Relaxed crystal structures

Nb2Pd3Se8 (Pbam), relaxed in HSE06:
{"group": "Pbam", "cell": {"a": 11.169, "b": 15.45, "c": 3.573}, "sites": [["Pd", "2a", 0, 0, 0], ["Pd", "4g", 0.1511, 0.2737, 0], ["Nb", "4h", 0.1918, 0.8742, 0.5], ["Se", "4g", 0.0246, 0.8432, 0], ["Se", "4g", 0.2184, -0.004, 0], ["Se", "4h", 0.0807, 0.3711, 0.5], ["Se", "4h", 0.223, 0.7115, 0.5]]}

LiNbSe2 (P63/mmc), relaxed in HSE06:
{"group": "P6_3/mmc", "cell": {"a": 3.491, "c": 13.544}, "sites": [["Li", "2a", 0, 0, 0], ["Nb", "2b", 0, 0, 0.25], ["Se", "4f", "1/3", "2/3", 0.128]]}

Cu3NbSe4 (P-43m), relaxed in HSE06:
{"group": "P-43m", "cell": {"a": 5.736}, "sites": [["Nb", "1a", 0, 0, 0], ["Cu", "3d", 0.5, 0, 0], ["Se", "4e", 0.2445, 0.2445, 0.2445]]}

Nb3Sb2Se5 (I-43m), relaxed in HSE06:
{"group": "I-43m", "cell": {"a": 9.317}, "sites": [["Nb", "12e", 0.3473, 0, 0], ["Se", "12d", 0.25, 0.5, 0], ["Sb", "8c", 0.1759, 0.1759, 0.1759], ["Se", "8c", 0.8398, 0.8398, 0.8398]]}

Nb3As2Se5 (I-43m), relaxed in HSE06:
{"group": "I-43m", "cell": {"a": 9.085}, "sites": [["Nb", "12e", 0.341, 0, 0], ["Se", "12d", 0.25, 0.5, 0], ["As", "8c", 0.1687, 0.1687, 0.1687], ["Se", "8c", 0.83, 0.83, 0.83]]}

Nb3As2Se5 (Pm-3m), relaxed in r2SCAN:
{"group": "Pm-3m", "cell": {"a": 9.162}, "sites": [["Nb", "6e", 0.3405, 0, 0], ["Nb", "6f", 0.1603, 0.5, 0.5], ["Se", "12h", 0.2509, 0.5, 0], ["As", "8g", 0.1627, 0.1627, 0.1627], ["Se", "8g", 0.3276, 0.3276, 0.3276]]}

Nb3As2Se5 (I4mm), relaxed in r2SCAN:
{"group": "I4mm", "cell": {"a": 9.145, "c": 9.183}, "sites": [["Nb", "2a", 0, 0, 0.341], ["Nb", "2a", 0, 0, 0.6596], ["Nb", "8d", 0.3397, 0, -0.0086], ["Se", "4b", 0, 0.5, 0.2406], ["Se", "8d", 0.2503, 0, 0.4962], ["As", "8c", 0.1617, 0.1617, 0.1592], ["Se", "8c", 0.1734, 0.1734, 0.8225]]}

Nb3As2Se5 (I4mm), relaxed in HSE06:
{"group": "I4mm", "cell": {"a": 9.075, "c": 9.106}, "sites": [["Nb", "2a", 0, 0, 0.341], ["Nb", "2a", 0, 0, 0.6584], ["Nb", "8d", 0.3404, 0, -0.0089], ["Se", "4b", 0, 0.5, 0.2404], ["Se", "8d", 0.2502, 0, 0.4955], ["As", "8c", 0.163, 0.163, 0.1597], ["Se", "8c", 0.1737, 0.1737, 0.8217]]}

Nb3As2Se5 (P42/mnm), relaxed in r2SCAN:
{"group": "P4_2/mnm", "cell": {"a": 9.169, "c": 9.136}, "sites": [["Nb", "4e", 0, 0, 0.3396], ["Nb", "8i", 0.3405, -0.003, 0], ["Se", "4d", 0, 0.5, 0.25], ["Se", "8i", 0.2503, 0.4989, 0], ["As", "8j", 0.1656, 0.1656, 0.162], ["Se", "8j", 0.3284, 0.3284, 0.3265]]}

Nb3P2Se5 (I4mm), relaxed in r2SCAN:
{"group": "I4mm", "cell": {"a": 9.024, "c": 9.078}, "sites": [["Nb", "2a", 0, 0, 0.343], ["Nb", "2a", 0, 0, 0.6682], ["Nb", "8d", 0.3357, 0, 0.0079], ["Se", "4b", 0, 0.5, 0.2558], ["Se", "8d", 0.2503, 0, 0.5069], ["P", "8c", 0.1603, 0.1603, 0.17], ["Se", "8c", 0.1763, 0.1763, 0.8309]]}

Nb3As2Se5 (P42/mnm), relaxed in r2SCAN:
{"group": "P4_2/mnm", "cell": {"a": 12.962, "c": 9.148}, "sites": [["Nb", "4f", 0.0794, 0.0794, 0], ["Nb", "4f", 0.4198, 0.4198, 0], ["Nb", "8i", 0.4219, 0.0818, 0], ["Nb", "8j", 0.2524, 0.2524, 0.3398], ["As", "16k", 0.2493, 0.0878, 0.1622], ["Se", "16k", 0.4238, 0.2499, 0.1728], ["Se", "4e", 0, 0, 0.2531], ["Se", "4d", 0, 0.5, 0.25], ["Se", "8i", 0.3733, 0.8764, 0], ["Se", "4g", 0.1234, 0.8766, 0], ["Se", "4g", 0.6267, 0.3733, 0]]}

TaNb5As4Se10 (I4mm), relaxed in HSE06:
{"group": "I4mm", "cell": {"a": 9.078, "c": 9.1}, "sites": [["Nb", "2a", 0, 0, 0.341], ["Ta", "2a", 0, 0, 0.6595], ["Nb", "8d", 0.3405, 0, -0.0082], ["Se", "4b", 0, 0.5, 0.2413], ["Se", "8d", 0.2499, 0, 0.497], ["As", "8c", 0.1629, 0.1629, 0.1603], ["Se", "8c", 0.1736, 0.1736, 0.8223]]}

Nb2Pt3Se8 (Pbam), relaxed in HSE06:
{"group": "Pbam", "cell": {"a": 11.116, "b": 15.258, "c": 3.583}, "sites": [["Pt", "2a", 0, 0, 0], ["Pt", "4g", 0.1509, 0.2733, 0], ["Nb", "4h", 0.1933, 0.8726, 0.5], ["Se", "4g", 0.0245, 0.8413, 0], ["Se", "4g", 0.2195, -0.0036, 0], ["Se", "4h", 0.0766, 0.3704, 0.5], ["Se", "4h", 0.2269, 0.7068, 0.5]]}

NbSe2Cl2 (C2/m), relaxed in HSE06:
{"group": "C2/m", "cell": {"a": 6.386, "b": 11.402, "c": 8.502, "beta": 113.2}, "sites": [["Nb", "4g", 0, 0.1288, 0], ["Se", "4i", 0.3651, 0, 0.1189], ["Se", "4i", 0.1501, 0, 0.2772], ["Cl", "8j", 0.2875, 0.2891, 0.1814]]}
